Relaxed structures: Pnnm FeP2(010) on R-3m CdCN2(01-12)

6 cells of FeP2(010) on 4 of CdCN2(01-12), with [001] along [01-1-1]; the film is strained by −2.8% and −4.2% in the plane and +1.4% along its normal. The learned potential PET-MAD placed the film on the substrate, for up to three pairs of terminations. DFT then relaxed up to 6 Å on each side of the interface, with the rest of the substrate held and the rest of the film rigid, and the same atoms of each slab alone.

The interface (28 C, 28 Cd, 48 Fe, 56 N and 96 P atoms), relaxed in r2SCAN+rVV10:
256
Lattice="0 5.2726 0 -14.1315 0 0 0 0 56" pbc="T T F"
N -12.362 1.879 7.444
N -8.829 1.879 7.444
N -5.296 1.879 7.444
N -1.763 1.879 7.444
C -12.362 0.704 7.756
C -8.829 0.704 7.756
C -5.296 0.704 7.756
C -1.764 0.704 7.756
Cd -14.128 3.27 7.843
Cd -10.595 3.27 7.843
Cd -7.062 3.27 7.843
Cd -3.53 3.27 7.843
N -12.363 4.783 8.093
N -8.83 4.783 8.093
N -5.297 4.783 8.093
N -1.764 4.783 8.093
N -10.6 3.132 10.195
N -7.067 3.132 10.195
N -3.534 3.132 10.195
N -0.001 3.132 10.195
Cd -12.366 4.621 10.532
Cd -8.833 4.621 10.532
Cd -5.3 4.621 10.532
Cd -1.767 4.621 10.532
C -10.599 1.978 10.603
C -7.066 1.978 10.603
C -3.533 1.978 10.603
C 0 1.978 10.603
N -10.598 0.822 11.01
N -7.065 0.822 11.01
N -3.532 0.822 11.01
N 0.001 0.822 11.01
N -12.365 4.309 12.893
N -8.832 4.309 12.893
N -5.299 4.309 12.893
N -1.766 4.309 12.893
Cd -10.599 0.538 13.368
Cd -7.066 0.538 13.368
Cd -3.533 0.538 13.368
Cd 0 0.538 13.368
C -12.365 3.175 13.368
C -8.832 3.175 13.368
C -5.299 3.175 13.368
C -1.766 3.175 13.368
N -12.365 2.04 13.844
N -8.832 2.04 13.844
N -5.299 2.04 13.844
N -1.766 2.04 13.844
N -10.599 0.22 15.714
N -7.066 0.22 15.714
N -3.533 0.22 15.714
N 0 0.22 15.714
Cd -12.365 1.722 16.19
Cd -8.832 1.722 16.19
Cd -5.299 1.722 16.19
Cd -1.766 1.722 16.19
C -10.599 4.358 16.19
C -7.066 4.358 16.19
C -3.533 4.358 16.19
C 0 4.358 16.19
N -10.599 3.224 16.666
N -7.066 3.224 16.666
N -3.533 3.224 16.666
N 0 3.224 16.666
N -12.365 1.403 18.535
N -8.832 1.403 18.535
N -5.299 1.403 18.535
N -1.766 1.403 18.535
C -12.365 0.269 19.011
C -8.832 0.269 19.011
C -5.299 0.269 19.011
C -1.766 0.269 19.011
Cd -10.599 2.905 19.011
Cd -7.066 2.905 19.011
Cd -3.533 2.905 19.011
Cd 0 2.905 19.011
N -12.365 4.407 19.487
N -8.832 4.407 19.487
N -5.299 4.407 19.487
N -1.766 4.407 19.487
N -3.544 2.547 21.337
N -7.096 2.58 21.34
N -14.079 2.572 21.355
N -10.602 2.615 21.36
C -3.513 1.39 21.744
C -14.047 1.444 21.829
C -7.162 1.458 21.837
Cd -1.751 4.035 21.792
Cd -5.356 4.121 21.815
Cd -12.279 4.15 21.796
Cd -8.874 4.15 21.794
C -10.616 1.562 22.005
N -3.486 0.232 22.155
N -14.016 0.305 22.301
N -7.222 0.338 22.344
N -10.63 0.508 22.631
N -8.973 3.603 23.996
N -12.154 3.692 24.07
N -1.687 3.694 24.102
N -5.408 3.762 24.095
C -5.344 2.539 24.294
N -5.267 1.351 24.481
C -1.704 2.514 24.472
Cd -3.495 5.174 24.517
Cd -0.034 5.218 24.56
C -8.534 2.809 24.759
C -12.533 2.854 24.834
Cd -6.995 5.234 24.8
N -1.726 1.362 24.851
Cd -10.671 0.107 25.071
N -12.921 1.95 25.605
N -8.025 2.039 25.619
P -3.949 2.143 27.037
P -13.494 4.701 27.082
P -8.554 4.733 27.074
P -3.972 4.739 27.061
P -13.474 2.111 27.21
P -8.68 2.075 27.189
Fe -10.198 0.726 27.817
Fe -10.193 3.438 27.888
Fe -5.45 0.792 28.018
Fe -0.84 0.78 27.971
Fe -5.462 3.422 28.03
Fe -0.859 3.416 27.994
P -11.761 2.074 28.572
P -7.045 2.097 28.642
P -11.824 4.733 28.555
P -2.451 2.098 28.667
P -7.056 4.736 28.679
P -2.433 4.744 28.671
P -9.469 0.756 29.931
P -9.465 3.421 29.941
P -4.753 0.782 30.016
P -0.057 0.77 29.971
P -4.754 3.408 30.02
P -0.059 3.413 29.98
Fe -12.61 2.089 30.678
Fe -7.919 2.091 30.701
Fe -12.617 4.73 30.693
Fe -7.905 4.731 30.725
Fe -3.2 4.731 30.746
Fe -3.192 2.092 30.756
P -11.048 0.767 31.46
P -6.36 0.778 31.5
P -1.63 0.774 31.494
P -11.054 3.413 31.459
P -6.362 3.407 31.501
P -1.633 3.411 31.499
P -13.402 2.093 32.803
P -8.692 2.093 32.803
P -3.981 2.093 32.803
P -13.402 4.729 32.803
P -8.692 4.729 32.803
P -3.981 4.729 32.803
Fe -10.263 0.772 33.564
Fe -5.553 0.772 33.564
Fe -0.842 0.772 33.564
Fe -10.263 3.408 33.564
Fe -5.553 3.408 33.564
Fe -0.842 3.408 33.564
P -11.832 2.091 34.329
P -7.121 2.091 34.329
P -2.411 2.091 34.329
P -11.832 4.727 34.329
P -7.121 4.727 34.329
P -2.411 4.727 34.329
P -9.477 0.775 35.651
P -4.766 0.775 35.651
P -0.056 0.775 35.651
P -9.477 3.411 35.651
P -4.766 3.411 35.651
P -0.056 3.411 35.651
Fe -12.618 2.091 36.416
Fe -7.908 2.091 36.416
Fe -3.197 2.091 36.416
Fe -12.618 4.727 36.416
Fe -7.908 4.727 36.416
Fe -3.197 4.727 36.416
P -11.046 0.773 37.176
P -6.335 0.773 37.176
P -1.625 0.773 37.176
P -11.046 3.409 37.176
P -6.335 3.409 37.176
P -1.625 3.409 37.176
P -13.402 2.093 38.505
P -8.692 2.093 38.505
P -3.981 2.093 38.505
P -13.402 4.729 38.505
P -8.692 4.729 38.505
P -3.981 4.729 38.505
Fe -10.263 0.772 39.266
Fe -5.553 0.772 39.266
Fe -0.842 0.772 39.266
Fe -10.263 3.408 39.266
Fe -5.553 3.408 39.266
Fe -0.842 3.408 39.266
P -11.832 2.091 40.031
P -7.121 2.091 40.031
P -2.411 2.091 40.031
P -11.832 4.727 40.031
P -7.121 4.727 40.031
P -2.411 4.727 40.031
P -9.477 0.775 41.353
P -4.766 0.775 41.353
P -0.056 0.775 41.353
P -9.477 3.411 41.353
P -4.766 3.411 41.353
P -0.056 3.411 41.353
Fe -12.618 2.091 42.118
Fe -7.908 2.091 42.118
Fe -3.197 2.091 42.118
Fe -12.618 4.727 42.118
Fe -7.908 4.727 42.118
Fe -3.197 4.727 42.118
P -11.046 0.773 42.878
P -6.335 0.773 42.878
P -1.625 0.773 42.878
P -11.046 3.409 42.878
P -6.335 3.409 42.878
P -1.625 3.409 42.878
P -13.412 2.093 44.187
P -8.702 2.093 44.187
P -3.992 2.093 44.187
P -13.412 4.729 44.187
P -8.702 4.729 44.187
P -3.992 4.729 44.187
Fe -10.255 0.774 44.944
Fe -5.544 0.774 44.944
Fe -0.834 0.774 44.944
Fe -10.255 3.41 44.944
Fe -5.544 3.41 44.944
Fe -0.834 3.41 44.944
P -11.819 2.092 45.699
P -7.109 2.092 45.699
P -2.398 2.092 45.699
P -11.819 4.728 45.699
P -7.109 4.728 45.699
P -2.398 4.728 45.699
P -9.427 0.779 47.032
P -4.717 0.779 47.032
P -0.006 0.779 47.032
P -9.427 3.415 47.032
P -4.717 3.415 47.032
P -0.006 3.415 47.032
Fe -12.535 2.095 47.692
Fe -7.825 2.095 47.692
Fe -3.114 2.095 47.692
Fe -12.535 4.732 47.692
Fe -7.825 4.732 47.692
Fe -3.114 4.732 47.692
P -10.966 0.784 48.638
P -6.256 0.784 48.638
P -1.545 0.784 48.638
P -10.966 3.42 48.638
P -6.256 3.42 48.638
P -1.545 3.42 48.638

The strained slab of Pnnm FeP2(010) alone (48 Fe and 96 P atoms), relaxed in r2SCAN+rVV10:
144
Lattice="0 5.2726 0 -14.1315 0 0 0 0 35.84" pbc="T T F"
P -13.373 2.073 7.079
P -8.662 2.065 7.078
P -3.951 2.078 7.078
P -13.373 4.703 7.079
P -8.662 4.71 7.079
P -3.951 4.697 7.078
Fe -10.211 0.751 8.063
Fe -5.5 0.751 8.058
Fe -0.79 0.751 8.06
Fe -10.211 3.387 8.06
Fe -5.501 3.387 8.064
Fe -0.79 3.387 8.062
P -11.84 2.069 8.688
P -7.13 2.07 8.688
P -2.419 2.069 8.688
P -11.84 4.706 8.688
P -7.13 4.705 8.688
P -2.419 4.706 8.688
P -4.768 0.751 10.048
P -0.058 0.751 10.049
P -9.478 3.387 10.049
P -9.479 0.751 10.051
P -4.769 3.387 10.052
P -0.058 3.387 10.05
Fe -12.632 2.069 10.801
Fe -7.921 2.069 10.801
Fe -3.211 2.069 10.801
Fe -12.632 4.705 10.801
Fe -7.921 4.705 10.801
Fe -3.211 4.706 10.801
P -11.072 0.751 11.559
P -6.36 0.751 11.558
P -1.65 0.751 11.559
P -11.071 3.387 11.559
P -6.362 3.387 11.56
P -1.651 3.387 11.559
P -13.416 2.071 12.882
P -8.705 2.071 12.882
P -3.995 2.071 12.882
P -13.416 4.707 12.882
P -8.705 4.707 12.882
P -3.995 4.707 12.882
Fe -10.277 0.75 13.643
Fe -5.566 0.75 13.643
Fe -0.856 0.75 13.643
Fe -10.277 3.386 13.643
Fe -5.566 3.386 13.643
Fe -0.856 3.386 13.643
P -11.845 2.069 14.408
P -7.135 2.069 14.408
P -2.424 2.069 14.408
P -11.845 4.705 14.408
P -7.135 4.705 14.408
P -2.424 4.705 14.408
P -9.49 0.753 15.731
P -4.78 0.753 15.731
P -0.069 0.753 15.731
P -9.49 3.389 15.731
P -4.78 3.389 15.731
P -0.069 3.389 15.731
Fe -12.632 2.069 16.496
Fe -7.921 2.069 16.496
Fe -3.211 2.069 16.496
Fe -12.632 4.705 16.496
Fe -7.921 4.705 16.496
Fe -3.211 4.705 16.496
P -11.059 0.751 17.256
P -6.349 0.751 17.256
P -1.638 0.751 17.256
P -11.059 3.387 17.256
P -6.349 3.387 17.256
P -1.638 3.387 17.256
P -13.416 2.071 18.584
P -8.705 2.071 18.584
P -3.995 2.071 18.584
P -13.416 4.707 18.584
P -8.705 4.707 18.584
P -3.995 4.707 18.584
Fe -10.277 0.75 19.345
Fe -5.566 0.75 19.345
Fe -0.856 0.75 19.345
Fe -10.277 3.386 19.345
Fe -5.566 3.386 19.345
Fe -0.856 3.386 19.345
P -11.845 2.069 20.11
P -7.135 2.069 20.11
P -2.424 2.069 20.11
P -11.845 4.705 20.11
P -7.135 4.705 20.11
P -2.424 4.705 20.11
P -9.49 0.753 21.432
P -4.78 0.753 21.432
P -0.069 0.753 21.432
P -9.49 3.389 21.432
P -4.78 3.389 21.432
P -0.069 3.389 21.432
Fe -12.632 2.069 22.197
Fe -7.921 2.069 22.197
Fe -3.211 2.069 22.197
Fe -12.632 4.705 22.197
Fe -7.921 4.705 22.197
Fe -3.211 4.705 22.197
P -11.059 0.751 22.957
P -6.349 0.751 22.957
P -1.638 0.751 22.957
P -11.059 3.387 22.957
P -6.349 3.387 22.957
P -1.638 3.387 22.957
P -13.426 2.071 24.267
P -8.716 2.071 24.267
P -4.005 2.071 24.267
P -13.426 4.707 24.267
P -8.716 4.707 24.267
P -4.005 4.707 24.267
Fe -10.268 0.752 25.024
Fe -5.558 0.752 25.024
Fe -0.847 0.752 25.024
Fe -10.268 3.388 25.024
Fe -5.558 3.388 25.024
Fe -0.847 3.388 25.024
P -11.833 2.07 25.778
P -7.122 2.07 25.778
P -2.412 2.07 25.778
P -11.833 4.706 25.778
P -7.122 4.706 25.778
P -2.412 4.706 25.778
P -9.441 0.757 27.111
P -4.731 0.757 27.111
P -0.02 0.757 27.111
P -9.441 3.393 27.111
P -4.731 3.393 27.111
P -0.02 3.393 27.111
Fe -12.549 2.073 27.772
Fe -7.838 2.073 27.772
Fe -3.127 2.073 27.772
Fe -12.549 4.71 27.772
Fe -7.838 4.71 27.772
Fe -3.127 4.71 27.772
P -10.98 0.762 28.717
P -6.269 0.762 28.717
P -1.559 0.762 28.717
P -10.98 3.398 28.717
P -6.269 3.398 28.717
P -1.559 3.398 28.717
